Relaxed point defects in BaSrC3 (P-1)

Each is one defect in a periodic cell, named by the atoms that it adds and removes. Nearby atoms may have rearranged, and its site needn't be the most stable one. Unless it was free, the lattice is the bulk crystal's, which may come from another functional.

N in place of one C atom (Ba10C29NSr10, charge +1), relaxed in r2SCAN+rVV10:
50
Lattice="0.4903 -7.8797 5.3644 7.3041 4.1091 5.3449 -3.4477 2.1844 10.6397" pbc="T T T"
Ba 1.962 -0.96 3.853
C -0.931 -0.741 4.364
C 2.282 -3.523 5.195
C 2.744 2.477 5.169
C -0.347 -0.278 5.473
C 2.876 -3.08 6.308
C 3.322 2.941 6.281
C -0.272 -5.857 6.638
C 0.209 0.14 6.609
C 6.061 0.123 6.608
Sr 3.131 0.154 6.727
Sr 2.61 -5.811 6.761
Ba -0.053 -2.842 6.789
Ba 6.301 3.176 6.812
Ba 3.485 3.147 9.125
Ba 2.964 -2.855 9.214
Sr -0.232 -5.828 9.307
Sr 0.233 0.056 9.266
Sr 6.081 0.139 9.271
C 2.698 -5.824 9.39
C 3.131 0.199 9.386
C 0.053 -2.688 9.695
C 5.931 -2.627 9.717
C -2.142 0.574 10.477
C 3.693 0.624 10.517
C 0.625 -2.211 10.802
C 6.489 -2.163 10.84
C -1.552 1.048 11.579
C 4.267 1.094 11.629
C 1.183 -1.754 11.923
Sr -1.766 -1.75 12.035
Sr 4.108 -1.693 12.071
Ba 1.372 1.269 12.119
N 1.722 4.216 12.068
Sr 4.591 4.242 12.058
Ba 0.929 -4.716 12.211
Ba -1.946 -4.761 14.533
Sr 1.192 -1.631 14.545
Ba 4.4 1.233 14.527
Sr 1.688 4.199 14.624
C -1.728 -1.747 14.699
C 4.595 4.253 14.696
C 4.081 -1.733 14.779
C 1.485 1.419 14.999
C 1.099 -4.376 15.213
C 4.679 -1.317 15.896
C 2.057 1.883 16.114
C 1.682 -3.971 16.308
C 5.287 -0.86 16.995
Ba 2.365 -0.647 17.477

N in place of one C atom (Ba10C29NSr10, charge -1), loosely relaxed in r2SCAN+rVV10:
50
Lattice="0.4903 -7.8797 5.3644 7.3041 4.1091 5.3449 -3.4477 2.1844 10.6397" pbc="T T T"
Ba 1.998 -0.886 4.056
C -0.958 -0.584 4.458
C 2.265 -3.593 5.148
C 2.85 2.606 5.343
C -0.336 -0.221 5.583
C 2.888 -3.222 6.266
C 3.361 3.07 6.489
C 6.073 0.111 6.644
Ba -0.042 -2.88 6.716
C 0.314 0.039 6.713
Sr 3.199 0.327 6.826
Ba 6.339 3.21 6.981
Ba 2.949 -2.845 9.119
Sr -0.27 -5.775 9.175
Sr 6.073 0.04 9.247
Sr 0.321 0.005 9.366
Ba 3.394 3.328 9.394
C 3.243 0.221 9.452
C 0.42 2.668 9.499
C 2.808 -5.748 9.58
C 0.038 -2.878 9.595
C 5.838 -2.703 9.654
C -2.509 0.183 9.674
C 3.789 0.656 10.585
C 0.563 -2.317 10.686
C 6.36 -2.226 10.786
C -1.976 0.738 10.762
C 4.339 1.114 11.709
C 1.102 -1.76 11.765
C 6.892 -1.755 11.905
C -1.479 1.276 11.873
Ba 0.869 -4.812 11.992
Sr -1.779 -1.656 12.019
Sr 4.016 -1.718 12.039
Ba 1.526 1.647 12.094
Sr 4.573 4.266 12.323
N 1.989 4.186 12.454
Sr 1.151 -1.371 14.363
Ba -2.018 -4.693 14.636
C -1.796 -1.674 14.639
Ba 4.383 1.264 14.578
C 4.079 -1.618 14.673
Sr 1.834 4.259 14.823
C 0.944 -3.957 14.898
C 1.461 1.365 15.077
C 4.676 -1.324 15.832
C 2.043 1.829 16.177
C 5.266 -0.934 16.962
Ba 2.372 -0.875 17.437
Sr -0.197 -3.674 17.479
